Relaxed structures: Cmcm TiSi2(010) on Fd-3m SrPd2(100)

5 cells of TiSi2(010) on 2 of SrPd2(100), with [10-2] along [001]; the film is strained by −0.5% and −1.7% in the plane and +0.7% along its normal. The learned potential PET-MAD placed the film on the substrate, for up to three pairs of terminations. DFT then relaxed up to 6 Å on each side of the interface, with the rest of the substrate held and the rest of the film rigid, and the same atoms of each slab alone.

The interface (24 Pd, 40 Si, 12 Sr and 20 Ti atoms), relaxed in r2SCAN+rVV10:
96
Lattice="5.5391 5.5391 0 -5.5391 5.5391 0 0 0 38.4" pbc="T T F"
Sr -0.002 0.005 6.974
Sr -0.002 5.544 6.974
Pd -1.429 2.77 8.072
Pd 1.424 2.771 8.068
Pd -1.429 8.309 8.072
Pd 1.424 8.31 8.068
Sr -2.772 5.542 9.116
Sr 2.768 5.542 9.116
Pd 0 1.378 9.957
Pd 0.002 4.167 9.955
Pd 0.001 6.917 9.957
Pd 0.002 9.707 9.955
Sr -2.77 2.772 11
Sr 2.769 2.772 11
Pd -4.155 5.541 11.942
Pd -1.383 5.542 11.942
Pd 1.384 5.541 11.942
Pd 4.156 5.542 11.942
Sr 0.004 2.792 12.905
Sr -0.007 8.283 12.935
Pd -2.744 4.172 13.863
Pd 2.801 4.157 13.893
Pd -2.806 6.926 13.89
Pd 2.783 6.919 13.875
Sr -5.508 5.55 14.8
Sr 0.017 5.518 14.895
Pd -1.361 2.767 15.783
Pd 1.404 8.366 15.757
Pd 1.466 2.893 15.916
Pd -1.405 8.169 15.884
Sr 2.887 5.643 16.836
Sr -2.802 5.5 16.885
Pd 0.13 1.423 17.783
Pd 0.368 6.954 17.808
Pd -0.223 9.631 17.758
Pd -0.32 4.058 18.071
Si 1.861 2.997 18.312
Si -1.469 7.833 18.939
Si 5.394 5.536 19.592
Si 1.968 6.599 19.617
Si -2.304 4.383 19.657
Ti -1.344 2.161 20.143
Ti 3.155 4.439 20.166
Ti -0.284 5.679 20.187
Ti -3.455 6.626 20.183
Ti 0.969 8.856 20.183
Si 0.372 1.69 22.104
Si 2.571 2.796 22.104
Si -0.741 3.902 22.087
Si -4.055 4.999 22.129
Si 1.456 4.993 22.09
Si 3.685 6.092 22.125
Si 0.359 7.231 22.142
Si 2.591 8.315 22.137
Si -0.744 9.422 22.118
Si -1.858 6.132 22.17
Ti 5.352 5.559 24.137
Ti 2.024 6.658 24.145
Ti 0.918 3.341 24.15
Ti -2.398 4.446 24.151
Ti -1.296 7.779 24.171
Si -1.296 2.233 24.721
Si 3.135 4.449 24.721
Si -0.188 5.557 24.721
Si -3.512 6.665 24.721
Si 0.92 8.88 24.721
Si 2.583 2.787 26.314
Si -0.741 3.894 26.314
Si -4.064 5.002 26.314
Si 3.691 6.11 26.314
Si 0.367 7.218 26.314
Ti 0.368 1.679 26.89
Ti 1.476 5.003 26.89
Ti -1.847 6.11 26.89
Ti 2.584 8.326 26.89
Ti -0.739 9.434 26.89
Si -1.292 2.233 28.905
Si 0.923 3.342 28.895
Si -2.401 4.449 28.895
Si 3.139 4.449 28.905
Si -0.184 5.557 28.905
Si 5.354 5.557 28.895
Si -3.508 6.665 28.905
Si 2.031 6.665 28.895
Si -1.293 7.773 28.895
Si 0.924 8.88 28.905
Ti 2.581 2.784 30.866
Ti -0.742 3.892 30.866
Ti -4.066 5 30.866
Ti 3.689 6.108 30.866
Ti 0.366 7.216 30.866
Si 0.365 1.676 31.486
Si 1.473 5 31.486
Si -1.85 6.107 31.486
Si 2.581 8.323 31.486
Si -0.742 9.431 31.486

The strained slab of Cmcm TiSi2(010) alone (40 Si and 20 Ti atoms), relaxed in r2SCAN+rVV10:
60
Lattice="5.5391 5.5391 0 -5.5391 5.5391 0 0 0 25.6" pbc="T T F"
Si 0.95 3.341 6.95
Si -2.374 4.448 6.949
Si 5.381 5.556 6.95
Si 2.057 6.664 6.95
Si -1.266 7.772 6.95
Ti -1.266 2.233 7.451
Ti 3.165 4.448 7.451
Ti -0.158 5.556 7.451
Ti -3.482 6.664 7.451
Ti 0.95 8.88 7.451
Si 0.395 1.679 9.421
Si 2.611 2.787 9.419
Si -0.712 3.894 9.419
Si -4.036 5.002 9.419
Si 1.503 5.002 9.421
Si -1.82 6.11 9.422
Si 3.719 6.11 9.419
Si 0.396 7.218 9.419
Si 2.612 8.326 9.422
Si -0.712 9.434 9.421
Ti 0.949 3.34 11.42
Ti -2.374 4.448 11.42
Ti 5.38 5.556 11.42
Ti 2.057 6.664 11.42
Ti -1.267 7.772 11.42
Si -1.267 2.233 12.01
Si 3.164 4.448 12.01
Si -0.159 5.556 12.01
Si -3.483 6.664 12.01
Si 0.949 8.88 12.01
Si 2.612 2.786 13.603
Si -0.712 3.894 13.603
Si -4.035 5.001 13.603
Si 3.72 6.109 13.603
Si 0.396 7.217 13.603
Ti 0.397 1.678 14.18
Ti 1.505 5.002 14.18
Ti -1.818 6.11 14.18
Ti 2.613 8.325 14.18
Ti -0.71 9.433 14.18
Si -1.263 2.233 16.194
Si 0.952 3.341 16.185
Si -2.372 4.449 16.185
Si 3.168 4.448 16.194
Si -0.155 5.556 16.194
Si 5.383 5.557 16.185
Si -3.479 6.664 16.194
Si 2.06 6.664 16.185
Si -1.264 7.772 16.185
Si 0.953 8.88 16.194
Ti 2.61 2.784 18.155
Ti -0.713 3.892 18.155
Ti -4.037 4.999 18.155
Ti 3.718 6.107 18.155
Ti 0.395 7.215 18.155
Si 0.394 1.676 18.775
Si 1.502 4.999 18.775
Si -1.821 6.107 18.775
Si 2.61 8.322 18.775
Si -0.713 9.43 18.775

The interface (24 Pd, 40 Si, 12 Sr and 20 Ti atoms), relaxed in r2SCAN+rVV10:
96
Lattice="5.5391 5.5391 0 -5.5391 5.5391 0 0 0 38.4" pbc="T T F"
Sr -0.002 0.005 7.178
Sr -0.002 5.544 7.178
Pd -1.429 2.77 8.276
Pd 1.424 2.771 8.272
Pd -1.429 8.309 8.276
Pd 1.424 8.31 8.272
Sr -2.772 5.542 9.319
Sr 2.768 5.542 9.319
Pd 0 1.378 10.161
Pd 0.002 4.167 10.159
Pd 0.001 6.917 10.161
Pd 0.002 9.707 10.159
Sr -2.77 2.772 11.204
Sr 2.769 2.772 11.204
Pd -4.155 5.541 12.146
Pd -1.383 5.542 12.147
Pd 1.384 5.541 12.146
Pd 4.156 5.542 12.147
Sr -0.003 2.79 13.139
Sr -0.002 8.306 13.14
Pd -2.743 4.171 14.087
Pd 2.759 4.169 14.097
Pd -2.804 6.93 14.083
Pd 2.775 6.92 14.081
Sr -0.033 0.05 15.014
Sr 0.005 5.519 15.071
Pd -1.39 8.28 15.969
Pd 1.408 8.327 15.951
Pd -1.411 2.755 16.075
Pd 1.357 2.797 16.068
Sr -2.833 5.625 17.008
Sr 2.786 5.5 17.124
Pd -0.007 9.706 17.83
Pd 0.155 6.95 17.951
Pd 0.202 1.425 18.225
Pd -0.474 4.237 18.213
Si 2.031 7.357 19.73
Si -4.627 5.148 19.843
Si -1.263 6.181 19.825
Si -3.429 7.352 19.821
Si -2.398 3.95 19.866
Si 3.166 3.987 19.862
Si 1.027 5.125 19.873
Si 4.159 6.225 19.931
Si -0.207 8.447 19.91
Si -0.159 2.862 20.11
Ti 1.521 3.438 21.938
Ti -2.935 5.653 21.875
Ti 0.389 6.77 21.867
Ti -0.727 10.094 21.905
Ti -1.852 2.353 21.958
Si 0.384 1.23 22.48
Si -0.712 4.555 22.48
Si 2.602 5.666 22.471
Si -1.82 7.863 22.492
Si 1.484 8.994 22.48
Si -2.382 4.006 24.077
Si 0.944 5.11 24.084
Si 4.265 6.216 24.083
Si -3.492 7.316 24.085
Si -0.164 8.429 24.087
Ti -0.166 2.892 24.681
Ti 3.158 4 24.681
Ti -4.597 5.108 24.681
Ti -1.273 6.216 24.681
Ti 2.05 7.324 24.681
Si 0.388 1.231 26.667
Si -1.828 2.339 26.671
Si 1.496 3.446 26.671
Si -0.72 4.554 26.667
Si -2.936 5.662 26.671
Si 2.603 5.662 26.667
Si 0.388 6.77 26.671
Si -1.828 7.878 26.667
Si 1.495 8.986 26.667
Si -0.72 10.094 26.671
Ti -2.383 3.999 28.624
Ti 0.94 5.107 28.624
Ti 4.263 6.215 28.624
Ti -3.491 7.323 28.624
Ti -0.168 8.431 28.624
Si -0.166 2.891 29.332
Si 3.157 3.998 29.332
Si -4.598 5.106 29.332
Si -1.274 6.214 29.332
Si 2.05 7.322 29.332
Si -1.825 2.336 31.089
Si 1.498 3.444 31.089
Si -2.933 5.659 31.089
Si 0.39 6.767 31.089
Si -0.718 10.091 31.089
Ti 0.389 1.228 31.251
Ti -0.719 4.551 31.251
Ti 2.605 5.659 31.251
Ti -1.826 7.875 31.251
Ti 1.497 8.983 31.251

The strained slab of Cmcm TiSi2(010) alone (40 Si and 20 Ti atoms), relaxed in r2SCAN+rVV10:
60
Lattice="5.5391 5.5391 0 -5.5391 5.5391 0 0 0 25.6" pbc="T T F"
Si -0.173 2.895 7.096
Si -2.388 4.003 7.076
Si 3.151 4.003 7.096
Si -4.604 5.111 7.098
Si 0.935 5.111 7.075
Si -1.281 6.219 7.097
Si 4.258 6.219 7.074
Si -3.496 7.327 7.075
Si 2.043 7.327 7.097
Si -0.173 8.435 7.075
Ti -1.835 2.342 9.18
Ti 1.489 3.449 9.18
Ti -2.942 5.665 9.18
Ti 0.381 6.773 9.18
Ti -0.727 10.096 9.18
Si 0.381 1.234 9.659
Si -0.727 4.557 9.659
Si 2.597 5.665 9.658
Si -1.835 7.881 9.659
Si 1.489 8.988 9.659
Si -2.388 4.003 11.29
Si 0.935 5.111 11.29
Si 4.258 6.219 11.29
Si -3.496 7.327 11.29
Si -0.173 8.434 11.29
Ti -0.173 2.895 11.911
Ti 3.151 4.003 11.911
Ti -4.604 5.111 11.911
Ti -1.281 6.219 11.911
Ti 2.043 7.327 11.911
Si 0.381 1.234 13.896
Si -1.835 2.342 13.901
Si 1.488 3.45 13.901
Si -0.727 4.557 13.896
Si -2.943 5.665 13.901
Si 2.596 5.665 13.896
Si 0.381 6.773 13.901
Si -1.835 7.881 13.896
Si 1.488 8.989 13.896
Si -0.727 10.097 13.901
Ti -2.39 4.002 15.854
Ti 0.933 5.11 15.854
Ti 4.256 6.218 15.854
Ti -3.498 7.326 15.854
Ti -0.175 8.434 15.854
Si -0.173 2.894 16.562
Si 3.15 4.001 16.562
Si -4.605 5.109 16.562
Si -1.281 6.217 16.562
Si 2.042 7.325 16.562
Si -1.833 2.339 18.318
Si 1.491 3.447 18.318
Si -2.94 5.662 18.318
Si 0.383 6.77 18.318
Si -0.725 10.094 18.318
Ti 0.382 1.231 18.481
Ti -0.726 4.554 18.481
Ti 2.598 5.662 18.481
Ti -1.833 7.878 18.481
Ti 1.49 8.986 18.481

The interface (24 Pd, 40 Si, 12 Sr and 20 Ti atoms), relaxed in r2SCAN+rVV10:
96
Lattice="5.5391 5.5391 0 -5.5391 5.5391 0 0 0 38.4" pbc="T T F"
Sr -0.002 0.005 7.131
Sr -0.002 5.544 7.131
Pd -1.429 2.77 8.229
Pd 1.424 2.771 8.225
Pd -1.429 8.309 8.229
Pd 1.424 8.31 8.225
Sr -2.772 5.542 9.273
Sr 2.768 5.542 9.273
Pd 0 1.378 10.114
Pd 0.002 4.167 10.112
Pd 0.001 6.917 10.114
Pd 0.002 9.707 10.112
Sr -2.77 2.772 11.157
Sr 2.769 2.772 11.157
Pd -4.155 5.541 12.099
Pd -1.383 5.542 12.1
Pd 1.384 5.541 12.099
Pd 4.156 5.542 12.1
Sr -0.008 2.797 13.067
Sr 0.022 8.311 13.078
Pd 2.79 4.18 14.04
Pd -2.712 6.94 14.013
Pd -2.73 4.2 14.054
Pd 2.805 6.951 14.087
Sr -5.45 5.542 14.961
Sr 0.015 5.574 15.045
Pd 1.378 2.723 15.861
Pd -1.346 8.335 16
Pd 1.42 8.409 16.008
Pd -1.467 2.942 16.111
Sr 2.846 5.463 16.944
Sr -2.688 5.928 17.187
Pd -0.215 1.311 17.866
Pd 0.415 4.126 17.931
Pd 0.06 9.726 17.962
Pd 0.279 7.078 18.11
Si -1.718 3.185 18.594
Ti -1.533 8.707 19.833
Ti -3.666 4.222 19.915
Ti -0.571 5.343 19.941
Ti 0.646 2.186 19.955
Ti 2.949 6.696 19.97
Si 5.13 5.441 20.105
Si 1.78 4.395 20.156
Si -2.698 6.532 20.393
Si 0.675 7.598 20.457
Si 3.493 4.87 21.832
Si 0.059 3.763 21.858
Si -4.372 5.949 21.908
Si 2.459 8.236 21.888
Si -1.009 7.097 21.988
Ti 2.318 2.67 22.594
Ti 1.244 5.978 22.598
Ti 0.141 9.297 22.616
Ti -0.97 1.523 22.652
Ti -2.107 4.912 22.651
Si 0.68 2.111 24.592
Si -1.529 3.217 24.591
Si -3.747 4.323 24.599
Si 1.791 4.326 24.593
Si -0.42 5.433 24.593
Si 5.114 5.426 24.607
Si -2.644 6.544 24.607
Si 2.903 6.536 24.589
Si 0.693 7.647 24.597
Si -1.535 8.757 24.587
Ti 0.13 3.77 26.598
Ti 3.454 4.878 26.598
Ti -4.301 5.986 26.598
Ti -0.977 7.094 26.598
Ti 2.346 8.201 26.598
Si -0.977 1.554 27.225
Si 2.346 2.662 27.225
Si -2.085 4.878 27.225
Si 1.238 5.986 27.225
Si 0.13 9.309 27.225
Si 0.685 2.107 28.856
Si -3.747 4.323 28.856
Si -0.423 5.431 28.856
Si 2.9 6.539 28.856
Si -1.531 8.754 28.856
Ti -1.531 3.216 29.353
Ti 1.793 4.324 29.353
Ti 5.116 5.432 29.353
Ti -2.639 6.54 29.353
Ti 0.685 7.648 29.353
Si -0.976 1.554 31.392
Si 2.347 2.662 31.392
Si 0.133 3.775 31.384
Si -2.084 4.878 31.392
Si 3.456 4.883 31.384
Si -4.298 5.99 31.384
Si 1.239 5.986 31.392
Si -0.975 7.098 31.384
Si 2.349 8.206 31.384
Si 0.131 9.309 31.392

The strained slab of Cmcm TiSi2(010) alone (40 Si and 20 Ti atoms), relaxed in r2SCAN+rVV10:
60
Lattice="5.5391 5.5391 0 -5.5391 5.5391 0 0 0 25.6" pbc="T T F"
Ti 0.8 2.184 7.06
Ti -3.633 4.398 7.064
Ti -0.313 5.505 7.057
Ti 3.008 6.613 7.062
Ti -1.426 8.828 7.059
Si -1.419 3.289 7.242
Si 1.902 4.399 7.181
Si -2.528 6.613 7.192
Si 0.794 7.721 7.227
Si 5.227 5.505 7.272
Si 0.253 3.846 8.975
Si 3.547 4.948 8.98
Si -4.175 6.063 8.983
Si -0.873 7.166 8.975
Si 2.454 8.274 8.985
Ti -0.864 1.626 9.709
Ti 2.458 2.735 9.716
Ti -1.969 4.948 9.713
Ti 1.345 6.063 9.714
Ti 0.238 9.386 9.709
Si 0.795 2.182 11.685
Si -1.42 3.289 11.686
Si -3.636 4.398 11.684
Si 1.903 4.398 11.687
Si -0.312 5.505 11.686
Si 5.226 5.506 11.685
Si -2.527 6.613 11.686
Si 3.011 6.613 11.684
Si 0.794 7.722 11.686
Si -1.421 8.829 11.685
Ti 0.241 3.844 13.691
Ti 3.565 4.952 13.691
Ti -4.19 6.059 13.691
Ti -0.867 7.167 13.691
Ti 2.457 8.275 13.691
Si -0.867 1.628 14.319
Si 2.457 2.736 14.319
Si -1.974 4.951 14.319
Si 1.349 6.059 14.319
Si 0.241 9.382 14.319
Si 0.796 2.181 15.95
Si -3.636 4.397 15.95
Si -0.312 5.505 15.95
Si 3.011 6.612 15.95
Si -1.42 8.828 15.95
Ti -1.42 3.29 16.447
Ti 1.903 4.398 16.447
Ti 5.227 5.506 16.447
Ti -2.528 6.614 16.447
Ti 0.796 7.721 16.447
Si -0.866 1.628 18.486
Si 2.458 2.736 18.486
Si 0.244 3.848 18.477
Si -1.973 4.952 18.486
Si 3.567 4.956 18.477
Si -4.188 6.064 18.477
Si 1.35 6.059 18.486
Si -0.864 7.172 18.477
Si 2.459 8.28 18.477
Si 0.242 9.383 18.486
